Relaxed structures from a DFT study of a regular O atom near the interface of amorphous Al2O3 on β-Ga2O3(-201)

They can include metastable forms and reference structures, such as a clean host or a free molecule. Learned potentials proposed many of the starting structures, and made any amorphous part.

A reaction's end (Al48Ga60HO162, charge +1), relaxed in HSE06:
271
Lattice="10.5862 0 0 0.3246 10.5813 0 0 0 25.3893" pbc="T T T"
Al 0.478 9.941 0.021
Ga 5.969 8.708 0.104
Ga 3.656 6.696 0.21
Ga 9.89 2.256 0.334
H 5.435 4.452 0.3
Ga 7.85 0.133 0.408
Ga 1.69 4.25 0.417
O 6.197 4.215 0.85
O 3.402 4.838 0.838
O 5.433 6.966 0.783
O 7.596 9.093 1.045
O 0.975 2.694 1.092
O 0.393 5.511 1.066
O 4.766 9.985 1.11
O 9.598 0.476 1.178
O 8.396 6.15 1.165
O 6.675 1.503 1.256
O 3.876 1.948 1.265
O 2.602 7.697 1.305
O 10.488 8.498 1.32
O 1.849 10.431 1.322
O 8.711 3.372 1.353
Ga 6.439 5.967 2.054
Ga 2.038 1.581 2.229
Ga 8.697 8.031 2.178
Ga 3.209 9.282 2.176
Ga 4.178 3.756 2.253
Ga 1.027 7.193 2.261
Ga 5.044 0.798 2.42
Ga 9.342 4.952 2.455
Ga 7.327 2.798 2.552
Ga 10.833 10.098 2.628
O 4.915 5.316 3.105
O 2.678 3.189 3.237
O 7.113 7.385 3.166
O 3.309 0.397 3.304
O 5.501 2.581 3.305
O 7.594 4.611 3.298
O 9.88 6.705 3.262
O 2.07 6.012 3.413
O 4.291 8.182 3.407
O 1.48 8.831 3.418
O 0.619 1.062 3.485
O 10.466 3.909 3.541
O 9.254 9.432 3.452
O 6.458 10.275 3.5
O 8.363 1.71 3.63
Ga 3.762 6.51 3.977
Ga 5.971 8.562 4.03
Ga 1.575 4.386 4.098
Ga 7.797 0.057 4.194
Ga 10.032 2.243 4.192
Ga 9.739 6.889 5.143
Ga 3.178 0.529 5.172
Ga 5.372 2.654 5.212
Ga 7.539 4.774 5.188
Ga 1.367 8.961 5.266
O 4.894 0.96 5.688
O 7.083 3.075 5.705
O 9.248 5.199 5.688
O 0.845 7.273 5.724
O 3.064 9.43 5.736
O 4.211 3.847 5.936
O 1.463 4.492 5.945
O 6.397 5.965 5.934
O 3.657 6.607 5.864
O 5.858 8.717 5.899
O 7.679 0.255 6.013
O 2.047 1.718 5.979
O 9.869 2.393 6.016
O 8.599 8.064 5.955
O 10.782 10.173 5.995
Ga 0.494 1.138 7.02
Ga 8.096 2.035 7.027
Ga 2.664 3.258 6.988
Ga 10.267 4.152 7.004
Ga 4.84 5.39 6.95
Ga 1.879 6.242 6.975
Ga 7.043 7.494 6.966
Ga 4.087 8.362 6.953
Ga 9.225 9.593 7.016
Ga 6.246 10.491 6.988
O 2.51 7.793 7.942
O 9.305 0.787 8.017
O 6.523 1.469 7.982
O 0.906 2.912 8.006
O 8.704 3.59 7.996
O 3.09 5.031 7.986
O 0.319 5.677 7.99
O 5.267 7.133 7.973
O 7.448 9.236 8
O 4.698 9.909 7.962
O 1.542 0.06 8.221
O 3.72 2.192 8.2
O 5.886 4.321 8.196
O 8.077 6.424 8.206
O 10.271 8.521 8.222
Ga 3.232 0.515 8.777
Ga 5.39 2.657 8.802
Ga 7.559 4.772 8.814
Ga 9.761 6.857 8.809
Ga 1.376 8.964 8.791
Ga 9.2 0.908 9.883
Ga 0.794 3.042 9.874
Ga 2.984 5.15 9.869
Ga 5.175 7.252 9.853
Ga 7.351 9.361 9.872
O 0.316 1.351 10.403
O 2.5 3.463 10.397
O 4.681 5.58 10.419
O 6.868 7.677 10.415
O 9.046 9.801 10.411
O 3.128 0.636 10.629
O 8.04 2.112 10.637
O 10.218 4.238 10.635
O 4.01 8.438 10.619
O 1.261 9.086 10.641
O 6.19 10.572 10.615
O 5.299 2.771 10.657
O 7.474 4.891 10.673
O 1.831 6.338 10.666
O 9.669 6.988 10.666
Ga 1.357 0.28 11.64
Ga 4.645 9.983 11.63
Ga 6.483 1.529 11.654
Ga 3.536 2.412 11.674
Ga 8.668 3.657 11.664
Ga 5.7 4.532 11.718
Ga 0.261 5.764 11.691
Ga 7.891 6.632 11.723
Ga 2.46 7.871 11.669
Ga 10.087 8.736 11.679
O 1.983 1.816 12.631
O 10.703 10.294 12.623
O 4.736 1.177 12.718
O 6.932 3.302 12.739
O 4.125 3.966 12.656
O 6.319 6.074 12.698
O 8.521 8.182 12.659
O 2.881 9.612 12.669
O 7.524 0.448 12.838
O 9.716 2.58 12.832
O 9.121 5.418 12.775
O 0.686 7.538 12.788
O 5.685 8.913 12.834
O 1.301 4.678 12.853
O 3.468 6.844 12.951
Ga 9.219 0.905 13.356
Ga 0.822 3.003 13.395
Ga 7.366 9.358 13.42
Ga 2.966 5.152 13.462
Ga 5.162 7.276 13.472
Al 2.804 9.732 14.44
Al 4.679 1.21 14.526
Al 6.897 3.38 14.54
Al 9.152 5.493 14.602
Al 0.571 7.643 14.605
O 4.46 10.152 14.943
O 6.308 1.759 15.002
O 1.306 0.24 15.148
O 8.556 3.872 15.077
O 0.202 5.976 15.118
O 9.094 0.98 15.19
O 0.745 2.901 15.219
O 5.677 4.529 15.214
O 2.175 8.237 15.158
O 2.886 5.038 15.267
O 8.029 6.675 15.319
O 5.354 7.374 15.313
O 7.276 9.492 15.259
O 3.538 2.307 15.365
O 9.997 8.757 15.403
Al 6.449 6.069 15.919
Al 1.866 1.707 16.007
Al 7.32 0.674 16.116
Al 4.073 3.897 16.108
Al 9.657 2.728 16.212
Al 5.579 9.054 16.168
Al 10.509 10.355 16.175
Al 8.47 8.296 16.426
Al 1.38 5.163 16.452
Al 2.354 8.316 16.96
O 5.656 0.126 17.062
O 0.121 1.369 17.125
O 7.988 2.255 17.069
O 10.506 4.17 17.183
O 8.732 10.205 17.239
O 1.519 6.791 17.347
O 6.765 8.079 17.34
O 3.964 9.047 17.261
O 2.68 4.197 17.441
O 6.941 5.248 17.392
O 2.617 1.03 17.545
O 1.049 9.452 17.456
O 5.112 3.519 17.674
O 9.321 7.195 17.707
Al 4.106 0.139 17.912
Al 6.989 3.405 18.082
Al 1.093 0.421 18.278
Al 8.217 5.947 18.354
Al 3.837 4.125 18.733
Al 0.339 7.422 18.679
Al 7.804 0.54 18.815
Al 10.231 4.108 18.91
O 8.48 4.262 18.976
Al 6.645 8.271 19.109
O 6.641 1.919 19.173
O 10.723 5.747 19.552
O 2.129 7.909 19.637
O 4.38 0.444 19.666
O 4.194 5.564 19.685
O 7.491 6.802 19.72
O 4.946 8.341 19.727
O 7.561 9.631 19.709
O 9.147 0.679 19.901
O 0.469 2.878 19.865
O 10.325 8.579 19.924
O 1.175 0.178 19.951
O 3.503 2.944 20.005
Al 3.63 7.179 20.126
Al 5.227 2.064 20.276
Al 1.951 3.066 20.81
Al 1.253 9.108 20.834
Al 4.428 9.716 20.794
Al 10.54 1.272 20.891
Al 9.076 9.598 20.851
O 5.817 3.718 20.982
Al 0.352 5.822 21.293
Al 5.049 5.301 21.35
Al 8.006 6.487 21.384
O 1.689 4.657 21.669
O 9.269 5.235 21.835
O 4.109 6.863 21.818
O 2.929 9.435 21.769
O 8.665 8.02 21.913
O 10.62 10.233 21.92
O 5.423 1.474 21.982
O 1.592 1.826 21.952
O 0.932 7.309 22.011
O 6.431 6.241 22.085
O 5.542 9.328 22.103
O 9.526 2.196 22.241
O 8.163 10.515 22.342
Al 6.177 0.067 22.752
Al 5.638 3.132 22.752
O 4.327 4.422 22.805
Al 5.501 7.648 22.819
Al 8.934 3.732 22.873
Al 9.293 0.627 23.2
Al 2.672 4.765 23.159
O 7.242 3.663 23.457
Al 8.639 8.306 23.648
Al 3.123 9.425 23.551
Al 1.751 1.724 23.668
Al 0.992 7.374 23.734
O 6.93 7.983 23.992
O 3.075 0.548 24.11
O 2.073 3.414 24.148
O 2.214 6.127 24.237
O 9.877 7.047 24.237
O 4.281 8.171 24.2
O 1.552 8.95 24.272
O 0.263 1.026 24.368
O 5.323 2.438 24.425
O 9.753 4.138 24.422
O 9.438 9.718 24.413
O 6.218 10.521 24.52
O 8.298 1.629 24.656
Al 4.504 1.006 25.15
Al 6.94 2.825 25.094
Al 9.587 5.668 25.286
